Relaxed surfaces of TeTh3 (Pbcm)

Miller indices refer to the conventional cell with roughly a = 13.7 Å, b = 6.0 Å, c = 6.0 Å. A slab's termination, or an adsorbate's site, needn't be the most stable one. Unless it was free, the lattice is the bulk crystal's, which may come from another functional.

A (100) slab (4 Te and 12 Th atoms), relaxed in PBEsol:
16
Lattice="5.9934 0 0 0 6.0184 0 0 0 27.0193" pbc="T T F"
Te 4.495 3.015 7.791
Te 1.498 6.013 7.791
Th 1.498 3.035 8.961
Th 4.495 5.993 8.961
Th 1.498 0.393 11.053
Th 4.495 2.617 11.053
Th 1.498 3.446 12.616
Th 4.495 5.581 12.616
Th 1.498 0.437 14.404
Th 4.495 2.572 14.404
Th 1.498 3.402 15.967
Th 4.495 5.626 15.967
Th 1.498 0.026 18.059
Th 4.495 2.984 18.059
Te 4.495 0.006 19.229
Te 1.498 3.003 19.229

A (032) slab (28 Te and 84 Th atoms), relaxed in PBEsol with the first 40 atoms held:
112
Lattice="13.7019 0 0 0 21.6373 0 0 0 27.2897" pbc="T T F"
Th 4.387 13.902 11.733
Th 7.754 13.934 11.685
Th 2.199 2.907 11.996
Te 12.551 2.919 11.978
Te 1.151 13.738 11.978
Th 11.503 13.75 11.96
Th 9.315 2.755 12.223
Th 5.948 2.723 12.27
Th 5.948 20.588 12.519
Th 9.315 20.556 12.567
Te 1.151 9.573 12.811
Th 11.503 9.561 12.829
Th 2.199 20.404 12.793
Te 12.551 20.392 12.811
Th 4.387 9.41 13.056
Th 7.754 9.378 13.104
Th 4.387 5.573 13.4
Th 7.754 5.605 13.352
Te 1.151 5.409 13.645
Th 11.503 5.421 13.627
Te 12.551 16.228 13.645
Th 2.199 16.216 13.663
Th 5.948 16.032 13.937
Th 9.315 16.064 13.89
Th 9.315 12.228 14.234
Th 5.948 12.26 14.186
Te 1.151 1.245 14.479
Th 11.503 1.233 14.497
Th 2.199 12.076 14.46
Te 12.551 12.064 14.478
Th 4.387 1.081 14.723
Th 7.754 1.049 14.771
Th 7.754 18.914 15.019
Th 4.387 18.882 15.067
Th 2.199 7.887 15.33
Te 12.551 7.899 15.312
Te 1.151 18.718 15.312
Th 11.503 18.73 15.294
Th 5.948 7.704 15.605
Th 9.315 7.736 15.557
Te 1.258 8.794 8.444
Th 7.387 12.644 8.355
Th 10.713 12.564 8.356
Th 4.188 12.856 8.406
Th 4.395 9.232 8.545
Te 12.46 19.545 8.487
Te 9.875 2.445 8.662
Th 7.844 9.046 8.656
Th 11.458 8.932 8.88
Th 9.381 19.379 9.068
Te 12.452 15.257 9.234
Th 9.242 15.583 9.233
Th 5.82 15.693 9.179
Th 2.758 19.401 9.156
Th 6.115 19.384 9.151
Te 1.217 4.537 9.33
Th 2.233 15.44 9.582
Th 11.638 4.767 9.696
Th 4.452 0.691 9.946
Th 4.362 4.484 9.868
Th 7.717 4.554 9.871
Th 7.71 0.594 10.049
Te 1.28 0.444 10.166
Th 11.65 0.352 10.295
Th 2.154 11.241 10.344
Te 12.665 11.289 10.421
Th 9.362 11.142 10.692
Th 5.866 11.061 10.772
Th 5.947 7.36 10.885
Th 2.164 7.095 11.013
Th 9.423 7.271 10.971
Th 11.596 17.839 11.061
Te 12.682 7.176 11.243
Te 1.075 17.861 11.24
Th 4.347 17.766 11.422
Th 7.756 17.658 11.502
Th 5.946 3.979 15.788
Th 9.354 3.872 15.868
Te 1.02 14.461 16.047
Te 12.627 3.776 16.05
Th 2.106 3.798 16.229
Th 4.279 14.367 16.319
Th 11.538 14.542 16.277
Th 7.755 14.278 16.405
Th 7.835 10.576 16.517
Th 4.34 10.495 16.598
Te 1.037 10.348 16.869
Th 11.548 10.397 16.946
Th 2.052 21.285 16.995
Te 12.422 21.193 17.123
Th 5.991 21.043 17.241
Th 9.25 20.947 17.343
Th 5.985 17.083 17.419
Th 9.34 17.153 17.421
Th 2.064 16.87 17.594
Th 11.468 6.198 17.708
Te 12.485 17.1 17.96
Th 10.944 2.236 18.134
Th 7.587 2.253 18.138
Th 7.882 5.944 18.111
Th 4.459 6.055 18.056
Te 1.25 6.38 18.056
Th 4.321 2.258 18.222
Th 2.244 12.705 18.409
Th 5.858 12.592 18.633
Te 3.827 19.192 18.628
Th 9.307 12.405 18.744
Te 1.242 2.092 18.803
Te 12.444 12.844 18.846
Th 9.514 8.781 18.884
Th 6.315 8.994 18.935
Th 2.989 9.073 18.934
